Relaxed crystal structures

SrCa2AlN3 (P21/c), relaxed in r2SCAN:
{"group": "P2_1/c", "cell": {"a": 7.01, "b": 6.259, "c": 9.817, "beta": 94.33}, "sites": [["Ca", "4e", 0.0713, 0.1406, 0.1465], ["Ca", "4e", 0.3446, 0.7146, 0.8023], ["Sr", "4e", 0.3768, 0.2146, 0.9233], ["Al", "4e", 0.157, 0.5889, 0.0593], ["N", "4e", 0.0937, 0.0246, 0.3776], ["N", "4e", 0.242, 0.6278, 0.5287], ["N", "4e", 0.348, 0.0625, 0.6676]]}
